Relaxed surfaces of CoNiPt6Mn8 (P42/mcm)

Miller indices refer to the conventional cell with roughly a = 11.1 Å, c = 7.3 Å. A slab's termination, or an adsorbate's site, needn't be the most stable one. Unless it was free, the lattice is the bulk crystal's, which may come from another functional.

A (100) slab (4 Co, 32 Mn, 4 Ni and 24 Pt atoms, net moment 23 μB), relaxed in r2SCAN with the first 32 atoms held:
64
Lattice="7.1926 0 0 0 11.2218 0 0 0 24.0825" pbc="T T F"
Pt 3.596 4.136 9.948
Pt 0 7.086 9.948
Co 0 1.369 9.963
Ni 3.596 1.371 9.961
Pt 0 4.153 9.954
Pt 3.596 7.069 9.954
Ni 0 9.851 9.961
Co 3.596 9.853 9.963
Mn 1.798 0 11.332
Mn 5.394 0 11.332
Mn 1.798 2.679 11.332
Mn 5.394 2.679 11.332
Mn 1.798 5.611 11.332
Mn 5.394 5.611 11.332
Mn 1.798 8.543 11.332
Mn 5.394 8.543 11.332
Ni 0 1.371 12.703
Co 3.596 1.369 12.7
Pt 0 4.136 12.715
Pt 3.596 4.153 12.709
Pt 0 7.069 12.709
Pt 3.596 7.086 12.715
Co 0 9.853 12.7
Ni 3.596 9.851 12.703
Mn 1.798 0 14.011
Mn 5.394 0 14.011
Mn 1.802 2.742 14.074
Mn 5.391 2.742 14.074
Mn 1.798 5.611 14.108
Mn 5.394 5.611 14.108
Mn 1.795 8.479 14.074
Mn 5.398 8.479 14.074
Pt 0 4.185 7.218
Pt 3.596 4.174 7.219
Pt 0 7.048 7.219
Pt 3.596 7.036 7.218
Pt 0 1.365 7.29
Pt 3.596 1.365 7.306
Pt 0 9.857 7.306
Pt 3.596 9.857 7.29
Mn 1.792 2.758 8.51
Mn 5.401 2.758 8.51
Mn 1.798 5.611 8.453
Mn 5.394 5.611 8.453
Mn 1.804 8.463 8.51
Mn 5.388 8.463 8.51
Mn 1.798 0 8.601
Mn 5.394 0 8.601
Pt 0 1.388 15.53
Pt 3.596 9.833 15.53
Pt 3.596 1.385 15.55
Pt 0 4.197 15.579
Pt 3.596 4.197 15.587
Pt 0 7.025 15.587
Pt 3.596 7.025 15.579
Pt 0 9.836 15.55
Mn 1.798 0 16.833
Mn 5.394 0 16.833
Mn 1.795 2.79 16.85
Mn 5.398 2.79 16.85
Mn 1.798 5.611 16.872
Mn 5.394 5.611 16.872
Mn 1.802 8.431 16.85
Mn 5.391 8.431 16.85

A (100) slab (4 Co, 32 Mn, 4 Ni and 24 Pt atoms, net moment 22.1 μB), relaxed in r2SCAN with the first 32 atoms held:
64
Lattice="7.1926 0 0 0 11.2218 0 0 0 24.1425" pbc="T T F"
Mn 1.798 0 9.917
Mn 5.394 0 9.917
Mn 1.798 2.679 9.917
Mn 5.394 2.679 9.917
Mn 1.798 5.611 9.917
Mn 5.394 5.611 9.917
Mn 1.798 8.543 9.917
Mn 5.394 8.543 9.917
Ni 0 1.371 11.287
Co 3.596 1.369 11.285
Pt 0 4.136 11.3
Pt 3.596 4.153 11.294
Pt 0 7.069 11.294
Pt 3.596 7.086 11.3
Co 0 9.853 11.285
Ni 3.596 9.851 11.287
Mn 1.798 0 12.596
Mn 5.394 0 12.596
Mn 1.802 2.742 12.659
Mn 5.391 2.742 12.659
Mn 1.798 5.611 12.693
Mn 5.394 5.611 12.693
Mn 1.795 8.479 12.659
Mn 5.398 8.479 12.659
Pt 0 1.383 14.052
Pt 3.596 1.378 14.07
Pt 0 4.189 14.105
Pt 3.596 4.192 14.108
Pt 0 7.03 14.108
Pt 3.596 7.033 14.105
Pt 0 9.844 14.07
Pt 3.596 9.839 14.052
Mn 1.809 2.695 7.239
Mn 5.383 2.695 7.239
Mn 1.798 5.611 7.187
Mn 5.394 5.611 7.187
Mn 1.787 8.527 7.239
Mn 5.406 8.527 7.239
Mn 1.798 0 7.316
Mn 5.394 0 7.316
Co 0 1.365 8.525
Ni 3.596 1.373 8.532
Pt 0 4.143 8.459
Pt 3.596 4.141 8.456
Pt 0 7.081 8.456
Pt 3.596 7.079 8.459
Ni 0 9.849 8.532
Co 3.596 9.857 8.525
Mn 1.798 0 15.613
Mn 5.394 0 15.613
Mn 1.8 2.781 15.616
Mn 5.393 2.781 15.616
Mn 1.798 5.611 15.617
Mn 5.394 5.611 15.617
Mn 1.797 8.44 15.616
Mn 5.396 8.44 15.616
Pt 0 1.396 16.895
Pt 3.596 1.398 16.906
Pt 0 4.2 16.881
Pt 3.596 4.201 16.885
Pt 0 7.021 16.885
Pt 3.596 7.022 16.881
Pt 0 9.824 16.906
Pt 3.596 9.825 16.895
